Relaxed structures from a DFT study of BH3 adsorbed on Ir(111)

They can include metastable forms and reference structures, such as a clean host or a free molecule. Learned potentials proposed many of the starting structures, and made any amorphous part.

A slab (BH3Ir96), relaxed in rev-vdW-DF2 with the first 64 atoms held:
100
Lattice="10.9144 0 0 -5.4572 9.4522 0 0 0 25" pbc="T T F"
Ir 1.364 0.788 6
Ir 4.093 0.788 6
Ir 6.822 0.788 6
Ir 9.55 0.788 6
Ir 0 3.151 6
Ir 2.729 3.151 6
Ir 5.457 3.151 6
Ir 8.186 3.151 6
Ir -1.364 5.514 6
Ir 1.364 5.514 6
Ir 4.093 5.514 6
Ir 6.822 5.514 6
Ir -2.729 7.877 6
Ir 0 7.877 6
Ir 2.729 7.877 6
Ir 5.457 7.877 6
Ir 0 0 8.228
Ir 2.729 0 8.228
Ir 5.457 0 8.228
Ir 8.186 0 8.228
Ir -1.364 2.363 8.228
Ir 1.364 2.363 8.228
Ir 4.093 2.363 8.228
Ir 6.822 2.363 8.228
Ir -2.729 4.726 8.228
Ir 0 4.726 8.228
Ir 2.729 4.726 8.228
Ir 5.457 4.726 8.228
Ir -4.093 7.089 8.228
Ir -1.364 7.089 8.228
Ir 1.364 7.089 8.228
Ir 4.093 7.089 8.228
Ir 0 1.575 10.456
Ir 2.729 1.575 10.456
Ir 5.457 1.575 10.456
Ir 8.186 1.575 10.456
Ir -1.364 3.938 10.456
Ir 1.364 3.938 10.456
Ir 4.093 3.938 10.456
Ir 6.822 3.938 10.456
Ir -2.729 6.301 10.456
Ir 0 6.301 10.456
Ir 2.729 6.301 10.456
Ir 5.457 6.301 10.456
Ir -4.093 8.665 10.456
Ir -1.364 8.665 10.456
Ir 1.364 8.665 10.456
Ir 4.093 8.665 10.456
Ir 1.364 0.788 12.684
Ir 4.093 0.788 12.684
Ir 6.822 0.788 12.684
Ir 9.55 0.788 12.684
Ir 0 3.151 12.684
Ir 2.729 3.151 12.684
Ir 5.457 3.151 12.684
Ir 8.186 3.151 12.684
Ir -1.364 5.514 12.684
Ir 1.364 5.514 12.684
Ir 4.093 5.514 12.684
Ir 6.822 5.514 12.684
Ir -2.729 7.877 12.684
Ir 0 7.877 12.684
Ir 2.729 7.877 12.684
Ir 5.457 7.877 12.684
Ir 0.004 0 14.902
Ir 8.191 0.006 14.889
Ir -1.361 2.375 14.914
Ir 1.369 2.36 14.896
Ir 4.1 2.36 14.896
Ir 6.832 2.375 14.92
Ir -2.727 4.725 14.882
Ir -0.008 4.717 14.914
Ir 2.731 4.723 14.902
Ir 5.473 4.72 14.914
Ir -4.08 7.078 14.914
Ir -1.369 7.074 14.92
Ir 1.362 7.082 14.889
Ir 4.102 7.084 14.893
Ir -2.723 9.448 14.896
Ir 0.002 9.451 14.895
Ir 8.2 1.526 17.074
Ir 0.025 1.55 17.083
Ir 2.744 1.566 17.081
Ir 5.461 1.553 17.08
Ir 1.399 3.929 17.083
Ir 4.088 3.926 17.079
Ir 0.05 6.314 17.074
Ir 2.74 6.299 17.076
Ir 5.431 6.316 17.074
Ir -4.085 8.675 17.079
Ir -1.343 8.672 17.08
Ir 1.379 8.656 17.075
Ir 4.101 8.656 17.076
Ir -1.291 3.896 17.168
Ir 6.781 3.904 17.166
Ir -2.72 6.354 17.166
B -2.707 4.713 18.521
H -1.605 4.078 18.95
H 7.098 4.079 18.944
H -2.712 5.992 18.943

A slab (BH3Ir96), relaxed in rev-vdW-DF2 with the first 64 atoms held:
100
Lattice="10.9144 0 0 -5.4572 9.4522 0 0 0 25" pbc="T T F"
Ir 1.364 0.788 6
Ir 4.093 0.788 6
Ir 6.822 0.788 6
Ir 9.55 0.788 6
Ir 0 3.151 6
Ir 2.729 3.151 6
Ir 5.457 3.151 6
Ir 8.186 3.151 6
Ir -1.364 5.514 6
Ir 1.364 5.514 6
Ir 4.093 5.514 6
Ir 6.822 5.514 6
Ir -2.729 7.877 6
Ir 0 7.877 6
Ir 2.729 7.877 6
Ir 5.457 7.877 6
Ir 0 0 8.228
Ir 2.729 0 8.228
Ir 5.457 0 8.228
Ir 8.186 0 8.228
Ir -1.364 2.363 8.228
Ir 1.364 2.363 8.228
Ir 4.093 2.363 8.228
Ir 6.822 2.363 8.228
Ir -2.729 4.726 8.228
Ir 0 4.726 8.228
Ir 2.729 4.726 8.228
Ir 5.457 4.726 8.228
Ir -4.093 7.089 8.228
Ir -1.364 7.089 8.228
Ir 1.364 7.089 8.228
Ir 4.093 7.089 8.228
Ir 0 1.575 10.456
Ir 2.729 1.575 10.456
Ir 5.457 1.575 10.456
Ir 8.186 1.575 10.456
Ir -1.364 3.938 10.456
Ir 1.364 3.938 10.456
Ir 4.093 3.938 10.456
Ir 6.822 3.938 10.456
Ir -2.729 6.301 10.456
Ir 0 6.301 10.456
Ir 2.729 6.301 10.456
Ir 5.457 6.301 10.456
Ir -4.093 8.665 10.456
Ir -1.364 8.665 10.456
Ir 1.364 8.665 10.456
Ir 4.093 8.665 10.456
Ir 1.364 0.788 12.684
Ir 4.093 0.788 12.684
Ir 6.822 0.788 12.684
Ir 9.55 0.788 12.684
Ir 0 3.151 12.684
Ir 2.729 3.151 12.684
Ir 5.457 3.151 12.684
Ir 8.186 3.151 12.684
Ir -1.364 5.514 12.684
Ir 1.364 5.514 12.684
Ir 4.093 5.514 12.684
Ir 6.822 5.514 12.684
Ir -2.729 7.877 12.684
Ir 0 7.877 12.684
Ir 2.729 7.877 12.684
Ir 5.457 7.877 12.684
Ir 5.46 -0.001 14.899
Ir -1.361 2.361 14.894
Ir 1.373 2.365 14.898
Ir 4.098 2.375 14.909
Ir 6.821 2.363 14.898
Ir -2.729 4.726 14.898
Ir 0.007 4.726 14.897
Ir 2.738 4.729 14.91
Ir 5.456 4.727 14.911
Ir -1.362 7.087 14.899
Ir 1.375 7.083 14.906
Ir 4.095 7.079 14.91
Ir 6.814 7.079 14.91
Ir 2.732 9.446 14.897
Ir 5.46 9.444 14.898
Ir -2.725 9.45 14.895
Ir 0.018 1.565 17.079
Ir 2.739 1.562 17.076
Ir 5.472 1.558 17.077
Ir 8.198 1.567 17.078
Ir -1.351 3.932 17.078
Ir 1.334 3.91 17.076
Ir 6.878 3.906 17.078
Ir -2.706 6.298 17.077
Ir 0.001 6.295 17.077
Ir -4.076 8.663 17.076
Ir -1.355 8.659 17.077
Ir 1.371 8.667 17.077
Ir 4.102 8.706 17.076
Ir 4.109 3.883 17.171
Ir 2.692 6.322 17.178
Ir 5.513 6.315 17.171
B 4.1 5.509 18.577
H 4.106 4.247 18.974
H 3.013 6.137 18.983
H 5.196 6.136 18.974
